Relaxed structures from a DFT study of interstitial B at the Σ3 (112)[1-10] symmetric tilt grain boundary in fluorite CoSi2

They can include metastable forms and reference structures, such as a clean host or a free molecule. Learned potentials proposed many of the starting structures, and made any amorphous part.

A periodic cell (BCo66Si132), relaxed in r2SCAN with the first 27 atoms held:
199
Lattice="11.276 0 0 0 9.2068 0 0 0 24.1439" pbc="T T T"
Si 0.94 2.665 0.966
Si 4.698 2.665 0.966
Si 8.457 2.665 0.966
Co 0.94 4.941 1.145
Co 4.698 4.941 1.145
Co 8.457 4.941 1.145
Si 0.94 7.253 1.174
Si 4.698 7.253 1.174
Si 8.457 7.253 1.174
Si 0.94 2.049 22.768
Si 4.698 2.049 22.768
Si 8.457 2.049 22.768
Si 0.94 6.707 22.861
Si 4.698 6.707 22.861
Si 8.457 6.707 22.861
Co 0.94 4.336 22.952
Co 4.698 4.336 22.952
Co 8.457 4.336 22.952
Si 2.819 5.311 23.992
Si 6.578 5.311 23.992
Si 10.336 5.311 23.992
Co 2.819 7.699 24.004
Co 6.578 7.699 24.004
Co 10.336 7.699 24.004
Si 2.819 0.884 24.141
Si 6.578 0.884 24.141
Si 10.336 0.884 24.141
Co 2.819 1.844 1.997
Co 6.579 1.847 1.997
Co 10.335 1.847 1.997
Si 2.818 8.716 2.093
Si 6.578 8.717 2.091
Si 10.334 8.718 2.091
Si 2.819 4.164 2.202
Si 6.578 4.168 2.205
Si 10.336 4.168 2.205
Si 0.937 1.115 3.177
Si 4.699 1.115 3.177
Si 8.456 1.12 3.188
Co 0.935 8.039 3.243
Co 4.7 8.039 3.243
Co 8.455 8.044 3.245
Si 0.936 5.701 3.267
Si 4.701 5.701 3.267
Si 8.457 5.704 3.268
Si 2.819 2.601 4.25
Si 6.583 2.604 4.25
Si 10.331 2.605 4.25
Co 2.819 4.916 4.339
Co 6.582 4.919 4.346
Co 10.332 4.92 4.346
Si 2.817 7.223 4.325
Si 6.578 7.227 4.337
Si 10.332 7.227 4.337
Co 0.932 1.844 5.337
Co 4.707 1.843 5.336
Co 8.457 1.853 5.356
Si 0.937 4.142 5.404
Si 4.701 4.142 5.405
Si 8.457 4.152 5.428
Si 0.934 8.748 5.416
Si 4.705 8.748 5.416
Si 8.457 8.755 5.419
Si 2.819 1.065 6.408
Si 6.58 1.076 6.449
Si 10.333 1.076 6.449
Si 2.819 5.668 6.507
Si 6.583 5.674 6.514
Si 10.329 5.675 6.514
Co 2.819 7.967 6.49
Co 6.585 7.977 6.506
Co 10.328 7.978 6.506
Si 0.927 2.593 7.517
Si 4.707 2.593 7.516
Si 8.455 2.598 7.546
Co 0.933 4.893 7.588
Co 4.705 4.893 7.587
Co 8.457 4.905 7.616
Si 0.935 7.193 7.572
Si 4.701 7.193 7.573
Si 8.456 7.202 7.608
Co 2.817 1.823 8.56
Co 6.574 1.819 8.637
Co 10.336 1.82 8.638
Si 2.819 4.128 8.639
Si 2.817 8.724 8.624
Si 6.578 4.119 8.679
Si 10.335 4.12 8.68
Si 6.582 8.719 8.654
Si 10.326 8.719 8.654
Si 0.944 1.018 9.641
Si 4.692 1.019 9.641
Si 8.456 1.051 9.697
Si 4.712 5.569 9.749
Si 0.921 5.57 9.75
Si 8.454 5.594 9.784
Co 0.924 7.932 9.776
Co 4.708 7.932 9.777
Co 8.453 7.972 9.83
Si 2.816 7.064 10.594
Si 2.816 2.518 10.671
Si 6.563 7.121 10.704
Si 10.345 7.122 10.703
Si 6.553 2.453 10.802
Si 10.356 2.455 10.803
Co 2.816 4.83 10.88
Co 6.561 4.82 10.897
Co 10.347 4.822 10.898
B 2.815 0.685 11.936
Co 1.057 1.551 11.947
Co 4.575 1.552 11.947
Si 8.455 3.899 11.938
Co 8.456 1.545 11.972
Si 0.961 3.887 11.982
Si 4.673 3.889 11.98
Si 1.252 8.421 12
Si 4.377 8.422 12
Si 8.455 8.361 12.05
Si 2.816 6.592 13.056
Si 6.567 6.583 13.056
Si 10.34 6.585 13.056
Si 6.539 1.998 13.249
Si 10.37 1.999 13.249
Co 6.585 4.31 13.249
Co 10.327 4.311 13.248
Co 2.818 4.375 13.298
Si 2.816 2.168 13.409
Co 0.943 7.444 14.042
Co 4.689 7.444 14.042
Co 8.454 7.406 14.078
Si 0.929 0.528 14.234
Si 4.704 0.528 14.234
Si 8.454 0.531 14.165
Si 0.913 5.108 14.301
Si 4.723 5.108 14.301
Si 8.456 5.088 14.289
Co 6.577 1.203 15.335
Co 10.332 1.203 15.335
Si 2.817 8.143 15.271
Si 6.577 8.125 15.261
Si 10.333 8.125 15.261
Co 2.816 1.228 15.386
Si 6.577 3.533 15.36
Si 10.333 3.534 15.36
Si 2.817 3.582 15.426
Si 0.937 6.646 16.319
Si 4.696 6.645 16.32
Si 8.455 6.628 16.329
Si 8.455 2.001 16.431
Co 0.924 4.331 16.443
Co 4.711 4.329 16.444
Co 8.456 4.314 16.433
Si 0.924 2.015 16.452
Si 4.71 2.014 16.452
Co 2.817 7.368 17.43
Co 6.574 7.368 17.427
Co 10.336 7.37 17.426
Si 2.817 0.462 17.525
Si 6.58 0.462 17.499
Si 10.332 0.464 17.499
Si 2.818 5.073 17.519
Si 6.585 5.069 17.512
Si 10.326 5.07 17.512
Si 0.937 8.13 18.524
Si 4.698 8.13 18.524
Si 8.455 8.128 18.521
Co 0.931 1.226 18.609
Co 4.703 1.224 18.608
Co 8.455 1.224 18.599
Si 0.935 3.528 18.597
Si 4.7 3.527 18.597
Si 8.456 3.522 18.59
Si 2.819 6.581 19.607
Si 6.578 6.58 19.603
Si 10.336 6.582 19.603
Si 2.817 1.981 19.693
Si 6.58 1.982 19.693
Si 10.331 1.983 19.694
Co 2.818 4.273 19.685
Co 6.58 4.274 19.684
Co 10.332 4.275 19.684
Si 0.939 0.442 20.734
Si 4.7 0.442 20.735
Si 8.457 0.443 20.73
Si 0.937 5.052 20.747
Si 4.699 5.052 20.747
Si 8.456 5.053 20.749
Co 0.94 7.343 20.69
Co 4.7 7.343 20.69
Co 8.458 7.344 20.689
Si 2.82 8.112 21.723
Si 6.58 8.112 21.723
Si 10.337 8.112 21.722
Si 2.82 3.58 21.839
Si 6.578 3.579 21.838
Si 10.336 3.579 21.838
Co 2.819 1.182 21.912
Co 6.579 1.182 21.912
Co 10.336 1.182 21.913

A periodic cell (BCo66Si132), relaxed in r2SCAN with the first 27 atoms held:
199
Lattice="11.276 0 0 0 9.2068 0 0 0 24.1439" pbc="T T T"
Si 0.94 2.665 0.966
Si 4.698 2.665 0.966
Si 8.457 2.665 0.966
Co 0.94 4.941 1.145
Co 4.698 4.941 1.145
Co 8.457 4.941 1.145
Si 0.94 7.253 1.174
Si 4.698 7.253 1.174
Si 8.457 7.253 1.174
Si 0.94 2.049 22.768
Si 4.698 2.049 22.768
Si 8.457 2.049 22.768
Si 0.94 6.707 22.861
Si 4.698 6.707 22.861
Si 8.457 6.707 22.861
Co 0.94 4.336 22.952
Co 4.698 4.336 22.952
Co 8.457 4.336 22.952
Si 2.819 5.311 23.992
Si 6.578 5.311 23.992
Si 10.336 5.311 23.992
Co 2.819 7.699 24.004
Co 6.578 7.699 24.004
Co 10.336 7.699 24.004
Si 2.819 0.884 24.141
Si 6.578 0.884 24.141
Si 10.336 0.884 24.141
Co 6.578 1.847 2.003
Co 2.818 1.852 2.004
Co 10.338 1.852 2.004
Si 2.818 8.723 2.093
Si 6.577 8.72 2.096
Si 10.34 8.723 2.094
Si 2.819 4.178 2.21
Si 6.579 4.171 2.201
Si 10.338 4.176 2.207
Si 0.939 1.137 3.205
Si 4.696 1.131 3.195
Si 8.46 1.13 3.195
Co 4.691 8.052 3.25
Co 8.463 8.052 3.25
Si 0.943 5.722 3.267
Si 4.697 5.716 3.265
Si 8.46 5.717 3.265
Co 0.943 8.058 3.253
Si 2.817 2.628 4.257
Si 6.579 2.618 4.255
Si 10.342 2.629 4.258
Co 2.819 4.945 4.346
Co 6.58 4.934 4.333
Co 10.34 4.946 4.343
Si 6.577 7.246 4.332
Si 2.817 7.26 4.368
Si 10.342 7.258 4.358
Co 0.941 1.893 5.375
Co 4.692 1.876 5.36
Co 8.468 1.875 5.359
Si 0.941 4.192 5.43
Si 4.701 4.177 5.404
Si 8.461 4.171 5.404
Si 0.95 8.794 5.424
Si 4.689 8.78 5.422
Si 8.476 8.779 5.423
Si 6.583 1.107 6.437
Si 2.815 1.125 6.474
Si 10.343 1.124 6.477
Si 2.82 5.722 6.506
Si 6.588 5.715 6.489
Si 10.339 5.719 6.504
Co 6.579 8.012 6.492
Co 10.365 8.024 6.542
Co 2.813 8.027 6.558
Si 4.681 2.647 7.532
Si 8.473 2.634 7.543
Si 0.933 2.656 7.564
Co 8.46 4.941 7.572
Co 0.94 4.975 7.608
Co 4.71 4.957 7.572
Si 8.458 7.245 7.576
Si 4.713 7.257 7.602
Si 0.95 7.276 7.657
Co 6.577 1.88 8.606
Si 2.837 4.165 8.628
Si 6.588 4.161 8.643
Si 6.59 8.783 8.626
Co 2.795 1.872 8.671
Co 10.347 1.872 8.68
Si 10.33 4.179 8.659
Si 2.811 8.789 8.701
Si 10.361 8.789 8.677
Si 4.7 1.111 9.634
Si 8.443 1.087 9.694
Si 4.774 5.645 9.713
Si 8.413 5.645 9.716
Si 0.967 5.661 9.737
Si 0.93 1.15 9.824
Co 8.435 8.011 9.772
Co 4.738 8.052 9.835
Co 0.974 8.027 10.036
Si 2.938 7.102 10.634
Si 10.285 7.15 10.614
Si 6.616 7.164 10.712
Si 6.564 2.509 10.775
Si 10.277 2.608 10.82
Co 2.926 4.854 10.806
Si 2.835 2.505 10.852
Co 6.571 4.864 10.872
Co 10.281 4.95 10.858
Si 0.96 4.175 11.71
Co 4.729 1.415 11.932
Si 8.453 3.947 11.908
Co 8.375 1.592 11.957
Si 4.716 3.832 11.951
B 1.549 7.577 11.979
Si 8.806 8.481 12.023
Si 0.118 8.956 12.007
Co 0.866 1.962 12.097
Si 4.782 8.289 12.077
Si 2.862 6.419 13.041
Si 10.289 6.403 13.011
Si 6.591 6.522 13.033
Co 10.457 4.134 13.161
Co 2.73 4.159 13.165
Co 6.594 4.249 13.22
Si 2.889 1.872 13.251
Si 6.52 1.939 13.272
Si 10.195 1.918 13.306
Co 0.915 7.432 13.829
Co 8.476 7.344 14.023
Co 4.675 7.28 14.059
Si 4.696 0.411 14.188
Si 8.396 0.448 14.197
Si 0.921 0.53 14.236
Si 4.685 4.958 14.261
Si 8.503 5.003 14.252
Si 0.938 5.056 14.27
Si 2.8 8.041 15.211
Si 6.575 8.034 15.234
Si 10.339 8.057 15.223
Co 2.817 1.115 15.331
Co 6.545 1.128 15.339
Si 2.813 3.454 15.332
Si 6.577 3.472 15.345
Si 10.329 3.47 15.348
Co 10.297 1.131 15.355
Si 4.696 6.55 16.315
Si 0.932 6.598 16.263
Si 8.45 6.573 16.295
Si 4.681 1.933 16.437
Si 8.428 1.945 16.438
Si 0.927 1.957 16.43
Co 4.684 4.237 16.403
Co 0.937 4.285 16.388
Co 8.462 4.263 16.4
Co 2.801 7.312 17.382
Co 6.574 7.309 17.407
Co 10.342 7.313 17.386
Si 2.814 0.41 17.503
Si 6.571 0.404 17.505
Si 10.325 0.412 17.513
Si 2.818 5.008 17.49
Si 6.571 5.005 17.48
Si 10.333 5.013 17.494
Si 0.934 8.087 18.509
Si 4.686 8.074 18.501
Si 8.458 8.078 18.501
Co 0.934 1.187 18.591
Co 4.69 1.174 18.601
Co 8.446 1.181 18.603
Si 0.937 3.494 18.565
Si 4.693 3.48 18.578
Si 8.454 3.487 18.571
Si 2.815 6.55 19.581
Si 6.576 6.542 19.59
Si 10.336 6.55 19.583
Si 6.568 1.945 19.687
Si 2.813 1.951 19.683
Si 10.329 1.952 19.683
Co 2.814 4.243 19.671
Co 6.574 4.237 19.668
Co 10.334 4.243 19.67
Si 0.94 0.424 20.73
Si 4.697 0.418 20.735
Si 8.456 0.419 20.735
Si 0.937 5.031 20.735
Si 4.696 5.026 20.734
Si 8.453 5.027 20.734
Co 0.939 7.322 20.678
Co 4.695 7.316 20.676
Co 8.458 7.318 20.677
Si 2.819 8.093 21.713
Si 6.577 8.09 21.71
Si 10.336 8.094 21.713
Si 2.818 3.569 21.834
Si 6.578 3.567 21.833
Si 10.336 3.569 21.833
Co 2.819 1.169 21.912
Co 6.577 1.165 21.915
Co 10.337 1.169 21.911

A periodic cell (BCo66Si132), relaxed in r2SCAN with the first 27 atoms held:
199
Lattice="11.276 0 0 0 9.2068 0 0 0 24.1439" pbc="T T T"
Si 0.94 2.665 0.966
Si 4.698 2.665 0.966
Si 8.457 2.665 0.966
Co 0.94 4.941 1.145
Co 4.698 4.941 1.145
Co 8.457 4.941 1.145
Si 0.94 7.253 1.174
Si 4.698 7.253 1.174
Si 8.457 7.253 1.174
Si 0.94 2.049 22.768
Si 4.698 2.049 22.768
Si 8.457 2.049 22.768
Si 0.94 6.707 22.861
Si 4.698 6.707 22.861
Si 8.457 6.707 22.861
Co 0.94 4.336 22.952
Co 4.698 4.336 22.952
Co 8.457 4.336 22.952
Si 2.819 5.311 23.992
Si 6.578 5.311 23.992
Si 10.336 5.311 23.992
Co 2.819 7.699 24.004
Co 6.578 7.699 24.004
Co 10.336 7.699 24.004
Si 2.819 0.884 24.141
Si 6.578 0.884 24.141
Si 10.336 0.884 24.141
Co 2.819 1.852 1.997
Co 6.577 1.853 1.998
Co 10.336 1.852 1.997
Si 2.818 8.724 2.089
Si 6.577 8.725 2.09
Si 10.335 8.724 2.089
Si 2.819 4.176 2.202
Si 6.578 4.177 2.201
Si 10.336 4.176 2.201
Si 0.938 1.133 3.182
Si 4.698 1.134 3.185
Si 8.455 1.135 3.185
Co 0.938 8.056 3.244
Co 4.697 8.057 3.243
Co 8.455 8.057 3.243
Si 0.939 5.722 3.261
Si 4.698 5.723 3.261
Si 8.456 5.723 3.261
Si 2.819 2.631 4.243
Si 6.576 2.632 4.244
Si 10.334 2.631 4.244
Co 2.819 4.946 4.334
Co 6.577 4.948 4.334
Co 10.334 4.946 4.334
Si 2.818 7.256 4.339
Si 6.576 7.26 4.342
Si 10.334 7.256 4.339
Co 0.939 1.888 5.339
Co 4.698 1.89 5.342
Co 8.455 1.89 5.343
Si 0.939 4.186 5.402
Si 4.699 4.189 5.406
Si 8.454 4.19 5.406
Si 0.938 8.793 5.409
Si 4.699 8.793 5.408
Si 8.453 8.793 5.408
Si 2.817 1.119 6.429
Si 6.576 1.124 6.435
Si 10.335 1.119 6.429
Si 2.821 5.724 6.49
Si 6.574 5.731 6.491
Si 10.328 5.724 6.49
Co 2.821 8.025 6.507
Co 6.575 8.03 6.513
Co 10.33 8.025 6.508
Si 0.935 2.652 7.518
Si 4.694 2.664 7.514
Si 8.452 2.664 7.515
Co 0.936 4.964 7.576
Co 4.705 4.973 7.581
Co 8.444 4.974 7.581
Si 0.937 7.27 7.566
Si 4.697 7.266 7.598
Si 8.453 7.267 7.599
Co 2.815 1.881 8.598
Co 6.573 1.899 8.606
Co 10.331 1.881 8.598
Si 2.829 4.181 8.621
Si 10.319 4.182 8.621
Si 2.814 8.783 8.647
Si 6.572 8.791 8.648
Si 10.332 8.783 8.647
Si 6.574 4.186 8.663
Si 4.702 1.116 9.629
Si 8.445 1.116 9.629
Si 0.936 1.109 9.67
Si 0.935 5.717 9.68
Si 4.72 5.662 9.735
Si 8.425 5.662 9.736
Co 0.934 8.025 9.813
Co 4.698 8.051 9.834
Co 8.445 8.052 9.834
Si 2.821 7.176 10.707
Si 6.572 7.17 10.701
Si 10.323 7.176 10.707
Si 2.86 2.49 10.751
Si 6.572 2.509 10.789
Si 10.286 2.491 10.751
Co 2.87 4.875 10.832
Co 10.273 4.875 10.832
Co 6.571 4.88 10.887
Si 0.934 4.05 11.456
Co 4.698 1.493 11.931
Co 8.447 1.494 11.931
Co 0.934 1.63 11.993
Si 4.663 3.878 11.953
Si 8.481 3.879 11.953
Si 0.935 8.392 12.038
Si 4.697 8.317 12.071
Si 8.448 8.317 12.071
Si 2.812 6.512 13.044
Si 6.571 6.53 13.036
Si 10.331 6.513 13.044
Si 6.572 1.935 13.245
B 0.934 3.25 13.229
Co 2.667 4.21 13.231
Co 10.479 4.21 13.231
Co 6.573 4.252 13.206
Si 2.847 1.919 13.261
Si 10.298 1.92 13.261
Co 4.686 7.328 14.071
Co 8.458 7.328 14.071
Co 0.934 7.367 14.055
Si 0.935 0.464 14.214
Si 4.704 0.454 14.181
Si 8.441 0.454 14.181
Si 4.666 5.002 14.268
Si 8.48 5.002 14.267
Si 0.935 5.098 14.387
Co 2.827 1.139 15.334
Co 6.573 1.142 15.319
Co 10.318 1.139 15.334
Si 6.573 3.481 15.333
Si 2.821 8.061 15.271
Si 6.573 8.055 15.263
Si 10.324 8.061 15.271
Si 2.817 3.469 15.397
Si 10.329 3.469 15.398
Si 4.696 6.567 16.327
Si 8.451 6.568 16.326
Si 4.705 1.942 16.433
Si 8.441 1.942 16.433
Si 0.935 1.953 16.442
Co 4.695 4.256 16.414
Co 8.452 4.256 16.414
Si 0.936 6.6 16.366
Co 0.935 4.28 16.474
Co 2.823 7.32 17.434
Co 6.574 7.315 17.426
Co 10.325 7.321 17.434
Si 2.821 0.418 17.504
Si 6.575 0.412 17.494
Si 10.33 0.418 17.503
Si 2.829 5.021 17.519
Si 6.574 5.013 17.497
Si 10.319 5.022 17.519
Si 0.937 8.091 18.526
Si 4.699 8.09 18.521
Si 8.45 8.091 18.521
Co 0.937 1.182 18.601
Co 4.7 1.185 18.601
Co 8.45 1.186 18.601
Si 0.938 3.481 18.612
Si 4.699 3.487 18.584
Si 8.452 3.488 18.584
Si 2.821 6.547 19.612
Si 6.577 6.546 19.602
Si 10.333 6.548 19.612
Si 2.819 1.949 19.687
Si 6.575 1.952 19.688
Si 10.33 1.95 19.686
Co 2.823 4.24 19.688
Co 6.576 4.242 19.678
Co 10.328 4.241 19.688
Si 0.94 0.423 20.737
Si 4.7 0.423 20.735
Si 8.457 0.424 20.735
Si 0.938 5.03 20.742
Si 4.7 5.031 20.743
Si 8.451 5.032 20.743
Co 0.94 7.322 20.691
Co 4.701 7.323 20.69
Co 8.455 7.324 20.69
Si 2.821 8.098 21.719
Si 6.579 8.098 21.719
Si 10.336 8.098 21.719
Si 2.821 3.567 21.843
Si 6.578 3.568 21.838
Si 10.336 3.567 21.843
Co 2.82 1.169 21.914
Co 6.578 1.17 21.914
Co 10.336 1.17 21.914

A periodic cell (BCo66Si132), relaxed in r2SCAN with the first 27 atoms held:
199
Lattice="11.276 0 0 0 9.2068 0 0 0 24.1439" pbc="T T T"
Si 0.94 2.665 0.966
Si 4.698 2.665 0.966
Si 8.457 2.665 0.966
Co 0.94 4.941 1.145
Co 4.698 4.941 1.145
Co 8.457 4.941 1.145
Si 0.94 7.253 1.174
Si 4.698 7.253 1.174
Si 8.457 7.253 1.174
Si 0.94 2.049 22.768
Si 4.698 2.049 22.768
Si 8.457 2.049 22.768
Si 0.94 6.707 22.861
Si 4.698 6.707 22.861
Si 8.457 6.707 22.861
Co 0.94 4.336 22.952
Co 4.698 4.336 22.952
Co 8.457 4.336 22.952
Si 2.819 5.311 23.992
Si 6.578 5.311 23.992
Si 10.336 5.311 23.992
Co 2.819 7.699 24.004
Co 6.578 7.699 24.004
Co 10.336 7.699 24.004
Si 2.819 0.884 24.141
Si 6.578 0.884 24.141
Si 10.336 0.884 24.141
Co 2.819 1.855 2.003
Co 6.575 1.854 2.005
Co 10.338 1.854 2.005
Si 2.818 8.728 2.092
Si 6.576 8.726 2.091
Si 10.336 8.727 2.091
Si 2.819 4.18 2.208
Si 6.577 4.179 2.206
Si 10.337 4.179 2.206
Si 0.941 1.142 3.205
Si 4.695 1.142 3.205
Si 8.456 1.142 3.197
Co 0.938 8.063 3.248
Co 4.696 8.062 3.248
Co 8.455 8.062 3.245
Si 0.939 5.728 3.264
Si 4.697 5.727 3.264
Si 8.456 5.726 3.263
Si 2.818 2.638 4.256
Si 6.573 2.636 4.257
Si 10.339 2.637 4.258
Co 2.818 4.956 4.342
Co 6.575 4.953 4.338
Co 10.336 4.954 4.338
Si 2.817 7.267 4.346
Si 6.576 7.267 4.345
Si 10.334 7.267 4.346
Co 0.947 1.904 5.372
Co 4.691 1.903 5.371
Co 8.457 1.901 5.36
Si 0.939 4.2 5.416
Si 4.697 4.199 5.415
Si 8.456 4.202 5.409
Si 0.937 8.808 5.416
Si 4.7 8.808 5.416
Si 8.457 8.807 5.41
Si 2.818 1.146 6.493
Si 6.572 1.142 6.46
Si 10.34 1.143 6.46
Si 2.816 5.746 6.501
Si 6.573 5.745 6.495
Si 10.337 5.746 6.494
Co 6.583 8.046 6.514
Co 10.33 8.046 6.514
Co 2.818 8.051 6.51
Si 8.454 2.688 7.528
Si 0.95 2.669 7.56
Si 4.681 2.669 7.559
Co 0.933 4.982 7.583
Co 4.7 4.981 7.582
Co 8.455 4.999 7.574
Si 0.94 7.285 7.585
Si 4.696 7.285 7.585
Si 8.455 7.3 7.616
Co 6.564 1.913 8.636
Co 10.343 1.914 8.637
Si 2.817 4.208 8.638
Si 6.582 4.208 8.645
Si 10.327 4.208 8.645
Co 2.816 1.902 8.7
Si 2.816 8.813 8.662
Si 6.566 8.816 8.653
Si 10.341 8.817 8.654
Si 8.453 1.151 9.608
Si 0.905 5.709 9.723
Si 4.725 5.709 9.722
Si 8.453 5.743 9.706
Si 0.93 1.142 9.775
Si 4.701 1.142 9.775
Co 0.924 8.047 9.802
Co 4.706 8.047 9.802
Co 8.452 8.112 9.868
Si 2.815 7.221 10.693
Si 6.557 7.208 10.73
Si 10.349 7.209 10.73
Si 6.603 2.545 10.807
Si 10.304 2.546 10.807
Co 2.814 4.948 10.824
Co 6.652 4.911 10.843
Co 10.253 4.91 10.844
Si 2.814 2.582 10.854
Si 0.908 4.111 11.714
Si 4.721 4.111 11.712
Co 8.454 1.375 11.908
Si 8.453 3.821 11.961
Si 1.069 8.7 11.954
Si 4.56 8.701 11.954
Co 0.887 1.824 12.072
Co 4.741 1.825 12.072
Si 8.453 8.256 12.103
B 2.814 7.933 12.765
Si 2.815 6.012 12.929
Si 6.551 6.465 13.031
Si 10.354 6.468 13.031
Co 2.815 3.841 13.054
Si 2.814 1.622 13.243
Co 6.485 4.159 13.172
Co 10.419 4.162 13.174
Si 6.692 1.876 13.269
Si 10.213 1.879 13.27
Co 1.071 7.357 13.921
Co 4.558 7.357 13.92
Co 8.452 7.252 14.08
Si 8.453 0.369 14.205
Si 8.452 4.947 14.233
Si 0.971 4.964 14.244
Si 4.659 4.963 14.243
Si 0.878 0.453 14.266
Si 4.752 0.453 14.265
Si 6.539 7.993 15.203
Si 10.367 7.993 15.203
Co 6.602 1.092 15.344
Co 10.303 1.092 15.345
Si 2.815 3.389 15.312
Si 6.58 3.435 15.334
Si 10.326 3.436 15.335
Si 2.815 8.047 15.299
Co 2.814 1.077 15.37
Si 0.956 6.544 16.275
Si 4.676 6.543 16.275
Si 8.455 6.526 16.322
Si 0.928 1.92 16.437
Si 4.702 1.92 16.436
Si 8.453 1.913 16.449
Co 0.951 4.238 16.369
Co 4.679 4.238 16.369
Co 8.453 4.222 16.385
Co 2.817 7.279 17.422
Co 6.554 7.289 17.378
Co 10.355 7.29 17.378
Si 2.818 0.388 17.535
Si 6.583 0.387 17.514
Si 10.329 0.387 17.514
Si 2.815 4.98 17.487
Si 6.568 4.981 17.472
Si 10.338 4.981 17.472
Si 0.938 8.065 18.511
Si 4.694 8.065 18.511
Si 8.454 8.052 18.487
Co 0.932 1.168 18.601
Co 4.702 1.168 18.6
Co 8.455 1.16 18.614
Si 0.939 3.476 18.558
Si 4.697 3.475 18.558
Si 8.456 3.469 18.567
Si 2.819 6.527 19.602
Si 6.575 6.533 19.578
Si 10.338 6.533 19.578
Si 2.817 1.937 19.684
Si 6.577 1.938 19.689
Si 10.331 1.938 19.689
Co 2.818 4.224 19.666
Co 6.575 4.229 19.662
Co 10.336 4.229 19.662
Si 0.938 0.412 20.737
Si 4.702 0.412 20.737
Si 8.457 0.408 20.741
Si 0.937 5.017 20.731
Si 4.697 5.017 20.731
Si 8.455 5.015 20.729
Co 0.938 7.309 20.68
Co 4.702 7.31 20.68
Co 8.458 7.305 20.668
Si 2.82 8.086 21.712
Si 6.582 8.084 21.709
Si 10.334 8.084 21.709
Si 2.82 3.564 21.833
Si 6.578 3.564 21.83
Si 10.337 3.564 21.83
Co 2.82 1.162 21.913
Co 6.578 1.161 21.917
Co 10.337 1.161 21.918
